Relaxed surfaces of Hg4CdTe5 (I-4m2)

Miller indices refer to the conventional cell with roughly a = 4.6 Å, c = 32.5 Å. A slab's termination, or an adsorbate's site, needn't be the most stable one. Unless it was free, the lattice is the bulk crystal's, which may come from another functional.

A (1 1 10) slab (5 Cd, 20 Hg and 25 Te atoms), relaxed in r2SCAN+rVV10:
50
Lattice="6.5274 0 0 0 23.0632 0 0 0 23.6167" pbc="T T F"
Te 4.864 2.308 6.95
Te 4.886 6.915 6.961
Te 4.883 11.534 6.961
Te 4.861 16.139 6.966
Te 4.818 20.769 6.987
Hg 6.185 4.605 7.784
Hg 6.18 9.226 7.787
Hg 6.178 13.844 7.795
Hg 6.128 18.466 7.79
Cd 6.148 23.059 7.799
Hg 3.468 2.314 9.368
Hg 3.461 6.913 9.364
Hg 3.444 11.526 9.355
Hg 3.454 16.13 9.378
Cd 3.387 20.752 9.404
Te 1.769 0.013 9.534
Te 1.786 4.611 9.546
Te 1.785 9.217 9.544
Te 1.759 18.432 9.531
Te 1.778 13.831 9.557
Te 4.954 2.305 11.817
Hg 0.081 4.605 11.808
Te 4.964 6.913 11.808
Hg 0.081 9.221 11.809
Te 4.954 11.522 11.8
Hg 0.064 13.831 11.813
Te 4.956 16.151 11.821
Cd 0.097 18.445 11.808
Te 4.956 20.739 11.796
Hg 0.064 23.059 11.804
Te 1.785 4.61 14.073
Te 1.786 9.215 14.071
Te 1.769 13.813 14.083
Te 1.759 18.458 14.085
Te 1.778 23.058 14.06
Hg 3.468 11.513 14.249
Cd 3.387 16.137 14.212
Hg 3.454 20.759 14.239
Hg 3.444 2.301 14.261
Hg 3.461 6.913 14.252
Hg 6.18 4.601 15.829
Hg 6.185 9.221 15.832
Cd 6.148 13.83 15.817
Hg 6.128 18.424 15.827
Hg 6.178 23.045 15.822
Te 4.818 16.121 16.63
Te 4.883 2.292 16.656
Te 4.886 6.912 16.656
Te 4.864 11.519 16.666
Te 4.861 20.75 16.651

A (100) slab (5 Cd, 20 Hg and 25 Te atoms), relaxed in r2SCAN+rVV10:
50
Lattice="4.6156 0 0 0 32.5958 0 0 0 23.6111" pbc="T T F"
Te 2.308 1.666 6.928
Te 2.308 8.158 6.958
Te 2.308 14.715 6.985
Te 2.308 21.218 6.959
Te 2.308 27.746 6.965
Cd 0 0.375 7.758
Hg 0 6.856 7.782
Hg 0 13.417 7.804
Hg 0 19.919 7.783
Hg 0 26.444 7.789
Hg 2.308 3.062 9.353
Hg 2.308 9.583 9.363
Cd 2.308 16.136 9.403
Hg 2.308 22.643 9.365
Hg 2.308 29.165 9.372
Te 0 4.728 9.545
Te 0 11.253 9.53
Te 0 17.784 9.541
Te 0 24.31 9.543
Te 0 30.839 9.524
Te 2.308 1.552 11.806
Hg 0 6.436 11.806
Te 2.308 8.08 11.806
Hg 0 12.932 11.806
Te 2.308 14.593 11.806
Hg 0 19.493 11.806
Te 2.308 21.136 11.806
Hg 0 26.016 11.806
Te 2.308 27.659 11.806
Cd 0 32.502 11.806
Te 0 4.728 14.066
Te 0 11.253 14.081
Te 0 17.784 14.07
Te 0 24.31 14.068
Te 0 30.839 14.087
Hg 2.308 9.583 14.248
Cd 2.308 16.136 14.208
Hg 2.308 22.643 14.246
Hg 2.308 29.165 14.239
Hg 2.308 3.062 14.258
Hg 0 6.856 15.829
Hg 0 13.417 15.807
Hg 0 19.919 15.828
Hg 0 26.444 15.822
Cd 0 0.375 15.853
Te 2.308 14.715 16.626
Te 2.308 27.746 16.646
Te 2.308 1.666 16.683
Te 2.308 8.158 16.653
Te 2.308 21.218 16.652

A (001) slab (2 Cd, 8 Hg and 10 Te atoms), relaxed in r2SCAN+rVV10 with the first 10 atoms held:
20
Lattice="6.5274 0 0 0 6.5274 0 0 0 30.6779" pbc="T T F"
Te 4.896 1.632 12.08
Te 1.632 4.896 12.08
Hg 0 0 13.711
Hg 3.264 3.264 13.711
Te 1.632 1.632 15.341
Te 4.896 4.896 15.341
Hg 3.264 0 16.97
Hg 0 3.264 16.97
Te 4.896 1.632 18.607
Te 1.632 4.896 18.607
Hg 0 0 8.592
Te 1.86 1.86 8.727
Te 4.667 4.668 8.727
Hg 3.264 0 10.424
Hg 0 3.264 10.424
Cd 0 0 20.25
Cd 3.264 3.264 20.25
Te 1.861 1.403 21.937
Te 4.667 5.124 21.937
Hg 0 3.264 22.06

A (213) slab (6 Cd, 24 Hg and 30 Te atoms), relaxed in r2SCAN+rVV10 with the first 32 atoms held:
60
Lattice="10.3207 0 0 -1.0321 16.5894 0 0 0 29.3864" pbc="T T F"
Hg 4.128 14.351 11.651
Te 3.096 2.749 11.754
Cd 8.257 1.156 12.057
Te 6.192 6.15 12.159
Hg 1.032 4.55 12.463
Te 9.289 9.547 12.564
Hg 4.128 7.944 12.868
Te 2.064 12.943 12.969
Hg 7.224 11.342 13.274
Te 5.16 16.345 13.374
Hg 0 14.736 13.679
Te 9.289 3.134 13.782
Cd 4.128 1.541 14.085
Te 2.064 6.536 14.187
Hg 7.224 4.935 14.491
Te 5.16 9.932 14.592
Hg 0 8.33 14.896
Te 8.257 13.328 14.997
Hg 3.096 11.727 15.301
Te 2.064 0.14 15.402
Hg 6.192 15.121 15.707
Te 5.16 3.519 15.81
Cd 0 1.926 16.113
Te 8.257 6.921 16.215
Hg 3.096 5.321 16.519
Te 1.032 10.317 16.62
Hg 6.192 8.715 16.924
Te 4.128 13.714 17.025
Hg 9.289 12.112 17.329
Te 8.257 0.526 17.429
Hg 2.064 15.507 17.735
Te 1.032 3.905 17.838
Te 7.097 8.457 8.483
Hg 8.904 10.355 8.612
Te 0.291 12.32 8.925
Te 7.165 2.094 9.559
Hg 8.99 3.992 9.687
Hg 5.331 10.109 9.916
Te 0.346 5.981 10.052
Hg 8.743 13.842 10.339
Te 2.963 8.857 10.426
Te 6.202 12.617 10.793
Hg 8.392 7.419 10.922
Hg 5.492 3.737 11.032
Hg 1.224 10.838 11.309
Te -0.792 16.218 11.361
Cd 6.036 2.34 18.199
Te 4.355 7.091 18.358
Hg 1.989 8.41 18.412
Te 6.935 10.962 18.547
Hg 9.146 5.657 18.592
Te 0.264 13.781 19.177
Hg 8.935 15.895 19.221
Te 4.372 0.641 19.641
Cd 2.05 2.037 19.641
Hg 8.671 9.268 19.564
Te 6.928 4.482 19.892
Te 0.157 7.505 20.354
Cd 8.735 2.699 20.623
Te 0.219 0.982 21.501
